Relaxed structures from a DFT study of an adatom of Ni on free-standing monolayer GaSe

They can include metastable forms and reference structures, such as a clean host or a free molecule. Learned potentials proposed many of the starting structures, and made any amorphous part.

A slab (Ga72NiSe72), relaxed in rev-vdW-DF2:
145
Lattice="22.7553 0 0 -11.3777 19.7067 0 0 0 21" pbc="T T F"
Se -0.001 2.303 7.817
Se -9.383 18.554 7.814
Se 9.398 18.564 7.854
Se 3.791 2.19 7.977
Se 7.586 2.192 7.959
Se 11.381 2.19 7.965
Se 15.174 2.191 7.97
Se 18.966 2.179 8.005
Se -1.901 5.469 7.993
Se 1.9 5.473 7.989
Se 5.691 5.474 7.959
Se 9.484 5.476 7.961
Se 13.274 5.474 7.965
Se 17.066 5.468 7.969
Se -3.793 8.758 7.96
Se 0 8.759 7.959
Se 3.793 8.762 7.957
Se 7.587 8.761 7.965
Se 11.378 8.759 7.965
Se 15.169 8.758 7.967
Se -5.689 12.042 7.96
Se -1.897 12.043 7.964
Se 1.899 12.045 7.966
Se 5.69 12.047 7.963
Se 9.484 12.046 7.97
Se 13.269 12.045 7.969
Se -7.591 15.325 7.99
Se -3.792 15.327 7.959
Se 0.003 15.329 7.966
Se 3.798 15.331 7.969
Se 7.599 15.336 8.019
Se 11.369 15.335 8.003
Se -5.687 18.615 7.986
Se -1.893 18.611 7.957
Se 1.901 18.611 7.963
Se 5.703 18.62 8.019
Ga 0.018 0.009 8.633
Ga 7.6 0.006 9.144
Ga 5.697 3.289 9.146
Ga 9.483 3.286 9.141
Ga 13.276 3.286 9.147
Ga 3.805 6.579 9.145
Ga 7.588 6.569 9.141
Ga 11.378 6.569 9.143
Ga 15.169 6.568 9.146
Ga -5.688 9.854 9.142
Ga -1.897 9.852 9.142
Ga 1.897 9.853 9.141
Ga 5.688 9.857 9.141
Ga 9.483 9.854 9.146
Ga 13.272 9.853 9.146
Ga -3.794 13.138 9.141
Ga 0 13.138 9.142
Ga 3.795 13.14 9.147
Ga -1.896 16.423 9.141
Ga 1.899 16.423 9.147
Ga 0.003 19.704 9.141
Ga 3.783 0 9.157
Ga 15.159 0.007 9.159
Ga 18.985 -0.001 9.208
Ga -1.89 3.275 9.173
Ga 1.891 3.276 9.159
Ga 17.06 3.287 9.164
Ga -0.001 6.579 9.153
Ga 18.951 6.576 9.152
Ga 7.586 13.125 9.159
Ga 11.376 13.131 9.162
Ga 15.171 13.124 9.151
Ga -9.486 16.431 9.169
Ga -5.68 16.416 9.152
Ga 5.681 16.418 9.176
Ga 9.492 16.442 9.207
Ga 0.069 0.035 11.062
Ga 7.599 0.003 11.599
Ga 15.149 0.002 11.612
Ga 1.867 3.268 11.639
Ga 5.692 3.286 11.604
Ga 9.481 3.286 11.599
Ga 13.275 3.286 11.605
Ga 17.066 3.283 11.62
Ga -0.002 6.582 11.607
Ga 3.802 6.58 11.599
Ga 7.586 6.568 11.599
Ga 11.378 6.569 11.601
Ga 15.169 6.568 11.605
Ga 18.953 6.58 11.606
Ga -5.688 9.854 11.6
Ga -1.897 9.854 11.601
Ga 1.895 9.853 11.6
Ga 5.685 9.853 11.599
Ga 9.483 9.853 11.605
Ga 13.272 9.853 11.604
Ga -3.793 13.137 11.6
Ga -0.002 13.137 11.599
Ga 3.791 13.136 11.607
Ga 7.577 13.119 11.612
Ga 11.376 13.138 11.619
Ga 15.175 13.124 11.605
Ga -5.678 16.414 11.605
Ga -1.897 16.422 11.6
Ga 1.894 16.421 11.607
Ga 5.674 16.414 11.628
Ga -9.481 16.453 11.648
Ga -7.613 19.691 11.636
Ga -0.003 19.704 11.599
Ga -1.868 3.268 11.652
Ga 9.478 16.473 11.69
Ga 7.627 19.678 11.691
Se 3.793 2.189 12.778
Se 7.587 2.191 12.781
Se 11.375 2.189 12.777
Se 15.164 2.192 12.794
Se 18.965 2.195 12.801
Se -1.906 5.494 12.772
Se 1.906 5.49 12.764
Se 5.691 5.475 12.781
Se 9.482 5.474 12.779
Se 13.271 5.476 12.783
Se 17.063 5.478 12.79
Se -3.795 8.767 12.785
Se -0.001 8.768 12.786
Se 3.793 8.763 12.782
Se 7.583 8.757 12.777
Se 11.377 8.756 12.783
Se 15.171 8.759 12.779
Se -5.684 12.037 12.784
Se -1.897 12.043 12.777
Se 1.892 12.041 12.779
Se 5.679 12.031 12.789
Se 9.48 12.037 12.793
Se 13.276 12.039 12.789
Se -7.573 15.31 12.771
Se -3.786 15.323 12.785
Se -0.004 15.325 12.779
Se 3.777 15.318 12.798
Se 7.568 15.296 12.784
Se 11.384 15.327 12.799
Se -5.671 18.612 12.764
Se -1.893 18.61 12.782
Se 1.88 18.61 12.789
Se 5.653 18.612 12.784
Se 0.002 2.284 12.927
Se -9.404 18.57 12.916
Se 9.334 18.526 13.044
Ni 11.308 19.674 13.186

A slab (Ga128NiSe128), relaxed in r2SCAN+rVV10:
257
Lattice="30.0046 0 0 -15.0023 25.9848 0 0 0 21" pbc="T T F"
Se -0.001 2.267 7.817
Se -13.041 24.851 7.82
Se 7.505 2.168 7.942
Se 11.255 2.166 7.944
Se 15.006 2.166 7.945
Se 5.63 5.415 7.941
Se 9.381 5.416 7.942
Se 13.13 5.415 7.944
Se 16.88 5.414 7.947
Se -3.753 8.662 7.949
Se -0.001 8.664 7.944
Se 3.752 8.668 7.94
Se 7.503 8.664 7.943
Se 11.254 8.664 7.944
Se 15.004 8.663 7.946
Se 18.754 8.661 7.948
Se -5.627 11.91 7.947
Se -1.877 11.91 7.948
Se 1.875 11.911 7.945
Se 5.627 11.913 7.943
Se 9.379 11.913 7.945
Se 13.128 11.912 7.948
Se 16.878 11.911 7.949
Se 20.627 11.909 7.949
Se -7.502 15.157 7.948
Se -3.751 15.158 7.946
Se 0 15.158 7.946
Se 3.751 15.16 7.946
Se 7.502 15.161 7.948
Se -5.627 18.405 7.949
Se -1.875 18.406 7.946
Se 1.876 18.407 7.948
Se -7.5 21.652 7.946
Se -3.75 21.653 7.947
Se 0.002 21.653 7.947
Se -5.62 24.9 7.941
Se -1.872 24.901 7.943
Se 1.878 24.902 7.948
Se 13.067 24.867 7.888
Se 26.255 2.146 8.002
Se 3.754 2.166 7.953
Se 18.757 2.165 7.954
Se 22.508 2.165 7.963
Se -1.882 5.413 7.972
Se 1.881 5.422 7.962
Se 20.629 5.412 7.954
Se 24.379 5.405 7.961
Se 22.504 8.658 7.952
Se 11.254 15.162 7.955
Se 15.002 15.16 7.955
Se 18.75 15.16 7.953
Se -9.378 18.405 7.95
Se 5.629 18.409 7.956
Se 9.377 18.411 7.957
Se 13.129 18.411 7.965
Se 16.87 18.411 7.963
Se -11.257 21.649 7.976
Se 3.755 21.655 7.956
Se 7.507 21.658 7.966
Se 11.267 21.665 8.023
Se 14.987 21.665 8.005
Se -9.367 24.903 7.965
Se 5.63 24.9 7.956
Se 9.394 24.909 8.022
Ga 0.032 0.019 8.698
Ga 3.748 -0.002 9.11
Ga 7.518 0.006 9.108
Ga 11.256 0 9.103
Ga 15.005 0 9.105
Ga 18.754 -0.002 9.112
Ga 22.491 0.006 9.135
Ga -1.869 3.244 9.13
Ga 1.873 3.248 9.106
Ga 13.13 3.249 9.104
Ga 16.879 3.248 9.108
Ga 20.63 3.248 9.118
Ga 24.373 3.248 9.138
Ga 5.636 3.254 9.107
Ga 9.381 3.251 9.103
Ga -0.001 6.506 9.115
Ga 3.764 6.509 9.107
Ga 7.506 6.499 9.102
Ga 11.256 6.499 9.103
Ga 15.004 6.497 9.106
Ga 18.753 6.497 9.11
Ga 22.503 6.494 9.116
Ga 26.243 6.503 9.121
Ga -5.627 9.746 9.11
Ga -1.877 9.745 9.109
Ga 1.876 9.746 9.105
Ga 5.628 9.749 9.102
Ga 9.379 9.747 9.104
Ga 13.129 9.746 9.106
Ga 16.878 9.745 9.108
Ga 20.628 9.744 9.109
Ga -7.502 12.992 9.108
Ga -3.752 12.993 9.107
Ga -0.001 12.993 9.106
Ga 3.752 12.994 9.104
Ga 7.503 12.994 9.105
Ga 11.253 12.994 9.109
Ga 15.003 12.993 9.111
Ga 18.752 12.993 9.11
Ga -9.376 16.239 9.111
Ga -5.627 16.239 9.108
Ga -1.876 16.24 9.106
Ga 1.875 16.241 9.107
Ga 5.626 16.241 9.109
Ga 9.375 16.243 9.113
Ga 13.128 16.242 9.119
Ga 16.875 16.241 9.118
Ga -7.502 19.487 9.11
Ga -3.75 19.488 9.107
Ga 0 19.488 9.107
Ga 3.75 19.489 9.113
Ga 7.503 19.49 9.123
Ga 11.251 19.475 9.136
Ga 14.999 19.484 9.141
Ga 18.754 19.476 9.123
Ga -13.128 22.745 9.135
Ga -9.368 22.731 9.117
Ga -5.624 22.736 9.106
Ga -1.873 22.737 9.105
Ga 1.876 22.737 9.11
Ga 5.628 22.737 9.122
Ga 9.367 22.731 9.158
Ga 13.135 22.761 9.199
Ga 11.277 25.98 9.197
Ga 0.111 0.07 11.088
Ga 7.52 0.003 11.536
Ga 11.256 0 11.535
Ga 15 0.001 11.536
Ga 18.742 -0.002 11.544
Ga 13.129 3.25 11.535
Ga 16.877 3.249 11.54
Ga 5.635 3.253 11.538
Ga 9.38 3.251 11.535
Ga -3.76 6.508 11.55
Ga -0.001 6.509 11.543
Ga 3.762 6.511 11.535
Ga 7.506 6.498 11.534
Ga 11.255 6.498 11.535
Ga 15.003 6.497 11.537
Ga 18.751 6.498 11.542
Ga 22.502 6.496 11.548
Ga -5.628 9.749 11.541
Ga -1.877 9.747 11.541
Ga 1.876 9.747 11.537
Ga 5.628 9.749 11.534
Ga 9.379 9.745 11.535
Ga 13.128 9.745 11.538
Ga 16.878 9.745 11.54
Ga 20.627 9.745 11.541
Ga -7.502 12.992 11.539
Ga -3.752 12.993 11.539
Ga -0.001 12.994 11.537
Ga 3.75 12.993 11.536
Ga 7.5 12.99 11.536
Ga 11.252 12.991 11.54
Ga 15.003 12.991 11.542
Ga 18.753 12.992 11.541
Ga -9.373 16.237 11.543
Ga -5.626 16.239 11.539
Ga -1.876 16.24 11.538
Ga 1.873 16.239 11.538
Ga 5.622 16.236 11.541
Ga 9.369 16.233 11.545
Ga 16.877 16.239 11.55
Ga -7.499 19.486 11.543
Ga -3.75 19.487 11.538
Ga -0.002 19.487 11.539
Ga 3.745 19.485 11.544
Ga -9.366 22.729 11.545
Ga -5.623 22.736 11.539
Ga -1.875 22.736 11.537
Ga 1.87 22.736 11.541
Ga 22.473 0.001 11.562
Ga -1.86 3.24 11.577
Ga 1.866 3.244 11.555
Ga 20.627 3.25 11.55
Ga 24.377 3.246 11.569
Ga 13.128 16.239 11.552
Ga -11.246 19.474 11.552
Ga 7.495 19.483 11.556
Ga 11.238 19.462 11.563
Ga 14.999 19.489 11.571
Ga 5.618 22.734 11.555
Ga 9.357 22.725 11.585
Ga -13.126 22.756 11.582
Ga -11.262 25.978 11.559
Ga 13.114 22.783 11.654
Ga 11.286 25.951 11.652
Se 3.756 2.169 12.692
Se 7.507 2.168 12.698
Se 11.254 2.166 12.694
Se 15.001 2.166 12.697
Se 18.748 2.165 12.702
Se 22.494 2.169 12.723
Se 26.259 2.175 12.73
Se -1.881 5.432 12.696
Se 1.887 5.429 12.683
Se 5.631 5.418 12.697
Se 9.38 5.416 12.695
Se 13.127 5.414 12.696
Se 16.876 5.414 12.7
Se 20.624 5.417 12.706
Se 24.376 5.42 12.715
Se -3.754 8.674 12.707
Se 0.002 8.671 12.703
Se 3.755 8.671 12.699
Se 7.502 8.663 12.693
Se 11.252 8.662 12.696
Se 15.002 8.662 12.698
Se 18.752 8.663 12.701
Se 22.503 8.665 12.702
Se -5.627 11.913 12.701
Se -1.876 11.913 12.698
Se 1.875 11.912 12.696
Se 5.626 11.91 12.696
Se 9.376 11.908 12.697
Se 13.127 11.908 12.701
Se 16.878 11.908 12.702
Se 20.628 11.91 12.7
Se 7.495 15.149 12.702
Se -7.498 15.155 12.701
Se -3.75 15.158 12.699
Se -0.002 15.157 12.698
Se 3.746 15.155 12.699
Se 11.249 15.153 12.703
Se 15.003 15.152 12.708
Se 18.755 15.155 12.703
Se -9.367 18.397 12.708
Se -5.623 18.404 12.699
Se -1.876 18.404 12.699
Se 1.87 18.403 12.701
Se 5.616 18.398 12.705
Se 9.36 18.384 12.719
Se 13.125 18.396 12.724
Se 16.881 18.4 12.717
Se -11.238 21.639 12.698
Se 3.738 21.65 12.705
Se 7.477 21.64 12.73
Se 11.225 21.61 12.721
Se -7.492 21.651 12.705
Se -3.749 21.653 12.697
Se -0.004 21.652 12.699
Se 15.013 21.654 12.732
Se -9.356 24.905 12.684
Se -5.615 24.901 12.7
Se -1.875 24.902 12.697
Se 1.864 24.901 12.702
Se 5.599 24.899 12.718
Se 9.326 24.902 12.72
Se 0.008 2.226 12.784
Se -13.064 24.876 12.796
Se 12.94 24.795 13.012
Ni 14.885 25.906 13.183

A slab (Ga72NiSe72, charge -1, net moment 1 μB), relaxed in r2SCAN+rVV10:
145
Lattice="22.5035 0 0 -11.2517 19.4886 0 0 0 21" pbc="T T F"
Se -0.016 2.265 7.918
Se -9.298 18.343 7.918
Se 9.265 18.342 7.945
Se 7.488 2.162 8.117
Se 11.244 2.164 8.106
Se 15 2.166 8.094
Se 18.757 2.155 8.13
Se -1.879 5.421 8.128
Se 1.877 5.409 8.132
Se 5.616 5.404 8.117
Se 9.368 5.409 8.107
Se 13.122 5.412 8.097
Se 16.876 5.411 8.091
Se -3.749 8.667 8.087
Se 0.001 8.665 8.1
Se 3.75 8.658 8.105
Se 7.496 8.656 8.106
Se 11.248 8.658 8.097
Se 15.001 8.661 8.096
Se -5.621 11.908 8.087
Se -1.872 11.911 8.098
Se 1.878 11.91 8.103
Se 5.624 11.908 8.095
Se 9.376 11.907 8.094
Se 13.124 11.91 8.091
Se -7.497 15.151 8.128
Se -3.747 15.158 8.1
Se 0.002 15.16 8.103
Se 3.752 15.159 8.098
Se 7.506 15.154 8.131
Se 11.245 15.166 8.129
Se -5.629 18.41 8.132
Se -1.878 18.407 8.106
Se 1.873 18.405 8.096
Se 5.625 18.412 8.131
Se 3.727 2.152 8.187
Ga 11.205 19.462 8.905
Ga -5.621 9.747 9.249
Ga 14.994 0.004 9.265
Ga -1.839 3.226 9.262
Ga 1.804 3.193 9.308
Ga 5.618 3.244 9.296
Ga 9.365 3.242 9.267
Ga 13.127 3.245 9.257
Ga 16.877 3.246 9.261
Ga 0.009 6.5 9.273
Ga 3.741 6.493 9.278
Ga 7.49 6.489 9.267
Ga 11.247 6.493 9.257
Ga 15.003 6.492 9.252
Ga 18.744 6.505 9.257
Ga -1.875 9.744 9.255
Ga 1.875 9.743 9.262
Ga 5.621 9.747 9.26
Ga 9.374 9.746 9.257
Ga 13.124 9.747 9.252
Ga -3.751 12.994 9.255
Ga 0.002 12.994 9.258
Ga 3.755 12.996 9.26
Ga 7.5 12.984 9.264
Ga 11.25 12.993 9.261
Ga 15.005 12.981 9.257
Ga -5.618 16.247 9.273
Ga -1.877 16.241 9.262
Ga 1.88 16.242 9.26
Ga 5.623 16.239 9.274
Ga -9.377 16.283 9.261
Ga 9.376 16.277 9.294
Ga -7.585 19.454 9.308
Ga -3.758 19.482 9.278
Ga 0 19.483 9.261
Ga 7.532 19.47 9.294
Ga 0.97 0.559 10.997
Ga 15.007 0 11.691
Ga -1.836 3.232 11.714
Ga 5.619 3.244 11.722
Ga 9.369 3.243 11.699
Ga 13.131 3.245 11.688
Ga 16.882 3.243 11.689
Ga -3.76 6.513 11.682
Ga 0.007 6.511 11.703
Ga 3.747 6.51 11.707
Ga 7.493 6.493 11.699
Ga 11.249 6.495 11.688
Ga 15.005 6.493 11.683
Ga -5.621 9.747 11.68
Ga -1.875 9.747 11.687
Ga 1.876 9.748 11.694
Ga 9.376 9.749 11.688
Ga 13.125 9.748 11.683
Ga 5.625 9.756 11.691
Ga -7.491 12.975 11.682
Ga -3.748 12.991 11.687
Ga 0.004 12.995 11.689
Ga 3.757 12.999 11.693
Ga 7.503 12.997 11.691
Ga 11.25 12.999 11.688
Ga -5.61 16.239 11.703
Ga -1.871 16.239 11.695
Ga 1.885 16.243 11.693
Ga 5.632 16.244 11.702
Ga -9.37 16.283 11.714
Ga 9.4 16.347 11.742
Ga -3.74 19.479 11.707
Ga 0.009 19.482 11.691
Ga 7.605 19.456 11.743
Ga 1.806 3.226 11.767
Ga -7.555 19.439 11.768
Se 11.255 2.164 12.847
Se 18.754 2.172 12.833
Se -1.895 5.444 12.825
Se 13.126 5.415 12.843
Se 16.875 5.416 12.845
Se -3.755 8.674 12.848
Se 7.501 8.665 12.847
Se 11.252 8.66 12.843
Se 15.003 8.662 12.835
Se -5.617 11.899 12.848
Se -1.872 11.912 12.844
Se 1.879 11.916 12.847
Se 13.128 11.906 12.845
Se -7.485 15.126 12.825
Se 0.008 15.158 12.847
Se 7.509 15.15 12.83
Se 11.258 15.156 12.832
Se 5.623 18.416 12.83
Ni 0.045 0.026 12.926
Se 3.743 2.161 12.861
Se 7.507 2.161 12.869
Se 15.001 2.168 12.85
Se 5.624 5.421 12.869
Se 9.377 5.414 12.852
Se 1.884 5.469 12.876
Se -0.003 8.682 12.856
Se 3.758 8.682 12.857
Se 5.628 11.914 12.853
Se 9.378 11.907 12.85
Se -3.734 15.145 12.856
Se 3.751 15.158 12.857
Se -5.574 18.386 12.877
Se -1.854 18.402 12.857
Se 1.88 18.406 12.854
Se -0.058 2.317 13.082
Se -9.274 18.28 13.082
Se 9.305 18.365 13.054

A slab (Ga72NiSe72, charge -1, net moment 1 μB), relaxed in rev-vdW-DF2:
145
Lattice="22.7553 0 0 -11.3777 19.7067 0 0 0 21" pbc="T T F"
Se -0.014 2.302 7.876
Se -9.394 18.544 7.879
Se 9.339 18.529 7.887
Se 7.571 2.186 8.086
Se 11.369 2.188 8.076
Se 15.167 2.189 8.063
Se 18.966 2.18 8.092
Se -1.902 5.481 8.094
Se 1.898 5.47 8.104
Se 5.679 5.463 8.086
Se 9.473 5.469 8.077
Se 13.268 5.472 8.067
Se 17.064 5.471 8.059
Se -3.793 8.763 8.055
Se 0 8.763 8.066
Se 3.791 8.756 8.073
Se 7.579 8.752 8.076
Se 11.373 8.754 8.067
Se 15.168 8.757 8.065
Se -5.685 12.041 8.056
Se -1.894 12.044 8.066
Se 1.898 12.043 8.071
Se 5.685 12.039 8.064
Se 9.479 12.04 8.063
Se 13.27 12.042 8.059
Se -7.582 15.32 8.095
Se -3.789 15.326 8.067
Se 0.001 15.329 8.071
Se 3.791 15.326 8.065
Se 7.585 15.319 8.094
Se 11.371 15.335 8.092
Se -5.691 18.615 8.104
Se -1.899 18.612 8.073
Se 1.891 18.611 8.064
Se 5.681 18.616 8.095
Se 3.766 2.174 8.155
Ga 11.308 19.669 8.859
Ga -1.86 3.261 9.247
Ga 13.274 3.28 9.246
Ga 17.067 3.281 9.247
Ga 11.372 6.566 9.246
Ga 15.171 6.564 9.24
Ga 18.954 6.577 9.244
Ga -5.685 9.856 9.236
Ga -1.897 9.853 9.242
Ga 1.895 9.851 9.249
Ga 5.683 9.856 9.249
Ga 9.478 9.855 9.246
Ga 13.27 9.856 9.24
Ga -3.794 13.138 9.242
Ga 0.001 13.138 9.245
Ga 3.795 13.14 9.247
Ga 11.375 13.14 9.247
Ga 15.172 13.127 9.245
Ga -1.899 16.422 9.249
Ga 1.9 16.423 9.247
Ga -9.484 16.465 9.248
Ga -0.001 19.7 9.249
Ga 15.16 0.002 9.252
Ga 1.821 3.229 9.294
Ga 5.678 3.278 9.282
Ga 9.469 3.278 9.257
Ga 0.006 6.575 9.258
Ga 3.784 6.568 9.265
Ga 7.574 6.561 9.257
Ga 7.582 13.129 9.252
Ga -5.681 16.425 9.26
Ga 5.684 16.419 9.259
Ga 9.476 16.455 9.276
Ga -7.671 19.669 9.294
Ga -3.798 19.699 9.266
Ga 7.61 19.686 9.274
Ga 0.989 0.572 10.976
Ga 15.177 -0.002 11.705
Ga -1.848 3.264 11.729
Ga 5.678 3.278 11.735
Ga 9.473 3.279 11.715
Ga 13.278 3.281 11.704
Ga 17.075 3.278 11.701
Ga -3.802 6.584 11.697
Ga 0.001 6.589 11.714
Ga 3.792 6.587 11.719
Ga 7.576 6.564 11.715
Ga 11.374 6.567 11.703
Ga 15.173 6.564 11.698
Ga -5.684 9.856 11.694
Ga -1.898 9.857 11.7
Ga 1.897 9.858 11.708
Ga 5.688 9.866 11.706
Ga 9.48 9.859 11.704
Ga 13.271 9.858 11.698
Ga -7.576 13.123 11.697
Ga -3.79 13.135 11.701
Ga 0.003 13.14 11.702
Ga 3.799 13.145 11.707
Ga 7.587 13.145 11.705
Ga 11.376 13.147 11.701
Ga -5.671 16.414 11.716
Ga -1.892 16.42 11.708
Ga 1.905 16.424 11.707
Ga 5.695 16.426 11.714
Ga -9.476 16.474 11.73
Ga -3.778 19.697 11.72
Ga 0.01 19.699 11.706
Ga 1.818 3.278 11.792
Ga 9.506 16.533 11.753
Ga -7.632 19.643 11.791
Ga 7.695 19.672 11.751
Ni 0.044 0.024 12.928
Se 3.776 2.181 12.889
Se 7.587 2.184 12.903
Se 11.38 2.187 12.881
Se 15.171 2.192 12.883
Se 18.968 2.194 12.863
Se -1.915 5.503 12.858
Se 1.903 5.537 12.908
Se 5.685 5.479 12.903
Se 9.481 5.474 12.887
Se 13.273 5.474 12.878
Se 17.064 5.475 12.878
Se -3.798 8.771 12.881
Se -0.005 8.782 12.89
Se 3.799 8.781 12.892
Se 7.584 8.762 12.881
Se 11.377 8.757 12.878
Se 15.17 8.758 12.869
Se -5.681 12.033 12.881
Se -1.893 12.045 12.878
Se 1.9 12.05 12.88
Se 5.691 12.048 12.887
Se 9.483 12.042 12.883
Se 13.274 12.04 12.878
Se -7.569 15.297 12.859
Se -3.775 15.312 12.89
Se 0.008 15.327 12.881
Se 3.793 15.327 12.889
Se 7.594 15.324 12.862
Se 11.384 15.328 12.865
Se -5.631 18.587 12.909
Se -1.874 18.606 12.892
Se 1.902 18.611 12.887
Se 5.69 18.621 12.862
Se -0.055 2.332 13.123
Se -9.385 18.493 13.124
Se 9.424 18.578 13.081
